Relaxed structures from a DFT study of an interstitial O2 molecule in amorphous Ga-Zn oxide (Ga:Zn = 5:1)

They can include metastable forms and reference structures, such as a clean host or a free molecule. Learned potentials proposed many of the starting structures, and made any amorphous part.

A periodic cell (Ga60O104Zn12, charge -2), relaxed in HSE06:
176
Lattice="12.803 0 0 0 12.803 0 0 0 12.803" pbc="T T T"
O 7.692 9.281 0.023
O 0.406 2.087 0.061
O 2.473 8.236 0.089
Zn 11.892 10.619 0.053
Ga 9.55 3.133 0.287
Ga 2.406 10.019 0.29
O 10.141 1.425 0.41
Ga 3.956 7.243 0.354
O 5.375 0.193 0.575
O 7.615 6.297 0.588
O 9.082 11.752 0.595
Ga 2.131 2.132 0.769
O 11.017 4.232 0.778
O 12.639 7.26 0.838
O 10.508 9.282 0.823
O 5.545 4.188 1.012
Ga 7.194 12.481 0.955
Ga 5.854 2.107 1.131
Ga 7.034 7.934 1.121
O 11.981 12.249 1.245
O 2.319 0.354 1.458
Zn 1.149 5.919 1.519
O 1.038 10.461 1.488
O 3.858 10.52 1.47
O 8.348 3.587 1.608
O 5.25 8.027 1.599
Ga 8.77 10.135 1.632
Ga 4.026 12.352 1.628
Ga 7.081 4.961 1.706
O 3.102 6.123 1.794
Ga 10.233 12.681 1.763
Ga 11.455 8.098 1.941
O 7.346 1.284 2.005
O 4.39 2.207 2.212
O 1.92 3.306 2.173
Zn 3.823 4.144 2.187
Ga 0.783 12.318 2.233
O 7.078 11.174 2.252
Ga 10.936 5.012 2.478
O 8.158 8.579 2.503
O 10.32 6.789 2.736
Ga 4.472 9.25 2.777
O 9.9 11.047 2.85
O 12.702 5.256 2.88
Ga 8.678 2.328 3.001
Ga 1.241 9.562 3.129
O 10.011 0.993 3.2
O 0.118 1.075 3.189
O 7.331 5.717 3.297
O 2.777 8.592 3.323
O 4.71 12.572 3.326
O 12.503 8.624 3.377
O 10.139 3.788 3.536
Ga 3.396 6.621 3.608
Ga 1.277 2.461 3.673
Ga 9.046 7.646 3.838
O 1.221 11.328 3.823
Ga 4.42 1.472 3.906
O 4.304 4.961 3.879
Ga 6.313 11.568 3.925
O 4.908 7.612 4.176
O 5.223 10.084 4.254
Ga 11.408 0.815 4.477
O 2.847 2.174 4.604
Ga 6.355 6.516 4.554
Ga 9.722 10.665 4.609
Ga 0.307 5.178 4.654
O 1.911 6.115 4.67
O 8.228 2.586 4.788
O 10.158 8.855 4.861
O 5.472 2.533 4.973
O 0.481 3.399 5.056
O 7.909 10.743 5.105
O 7.828 7.48 5.18
O 6.472 0.05 5.27
Ga 9.794 3.476 5.315
Zn 11.974 8.049 5.255
O 10.802 11.946 5.385
Ga 1.481 12.127 5.441
Ga 4.738 4.172 5.477
O 0.081 0.565 5.696
O 10.955 2.122 5.742
O 11.961 6.084 5.727
Ga 4.479 9.019 5.688
O 3.05 0.087 5.876
Ga 6.971 1.802 5.923
O 5.803 5.57 6.038
O 0.93 8.455 6.126
Ga 2.027 6.987 6.278
Zn 7.718 9.04 6.262
O 3.232 10.287 6.304
Ga 3.04 1.989 6.535
O 9.639 4.766 6.542
O 3.75 7.461 6.47
Ga 12.648 2.344 6.621
Ga 7.302 11.825 6.681
O 3.555 3.802 6.824
O 0.698 11.195 6.838
O 5.87 8.636 6.979
Ga 11.823 12.029 6.95
O 8.061 0.651 7.136
Ga 3.993 12.129 7.247
O 6.677 3.087 7.33
Ga 1.753 9.715 7.273
Ga 11.259 5.311 7.407
Ga 5.418 6.779 7.437
O 1.478 1.838 7.51
O 5.619 11.326 7.463
O 4.457 1.251 7.557
O 8.043 10.404 7.684
O 12.241 3.748 7.799
Zn 8.081 4.48 7.776
O 1.671 6.116 7.82
O 7.154 6.193 8.163
O 12.083 0.599 8.259
O 10.913 11.017 8.3
Zn 3.112 4.844 8.415
O 11.852 6.876 8.357
O 9.446 8.257 8.546
Ga 5.538 2.334 8.577
Ga 5.521 9.847 8.64
O 3.633 9.361 8.722
O 2.858 12.069 8.734
Ga 1.256 0.342 8.804
Ga 8.427 1.246 8.841
O 9.09 2.924 8.808
O 0.938 9.095 8.832
Ga 9.421 10.098 8.822
O 4.423 6.263 8.91
Ga 0.743 7.261 8.886
O 10.079 5.332 9.103
Ga 7.852 7.497 9.169
Zn 0.439 3.195 9.406
O 6.708 1.258 9.541
Ga 10.487 7.057 9.643
O 6.463 8.561 9.61
Ga 11.388 12.268 9.651
O 9.53 0.173 9.838
O 0.425 11.768 9.796
O 4.524 3.184 9.893
O 2.035 4.192 9.902
O 3.18 9.71 10.04
O 1.472 1.596 10.145
Ga 10.098 3.766 10.051
Ga 1.311 10.257 10.322
O 5.503 10.907 10.3
Ga 3.771 11.588 10.425
Ga 3.14 2.127 10.596
Ga 5.077 6.527 10.577
O 9.171 10.289 10.645
O 1.066 6.864 10.673
O 4.224 0.565 10.784
O 11.755 3.377 10.783
O 8.701 7.1 10.757
O 6.207 5.13 10.982
Ga 6.015 0.768 11.194
O 11.165 7.767 11.163
Ga 2.033 5.373 11.255
Zn 6.279 9.469 11.397
Ga 9.146 12.002 11.428
O 11.145 12.064 11.521
O 9.034 3.925 11.554
Zn 7.967 5.548 11.618
O 2.47 11.241 11.736
Ga 5.082 3.9 11.798
O 3.762 5.682 11.821
Zn 9.471 8.682 11.834
O 0.341 9.605 11.763
Ga 0.048 7.801 11.916
O 5.235 7.816 11.853
O 7.407 12.585 11.877
O 6.155 2.384 12.13
O 3.313 2.837 12.323
Zn 11.891 0.791 12.486
Ga 12.429 3.715 12.484
O 0.97 4.904 12.646
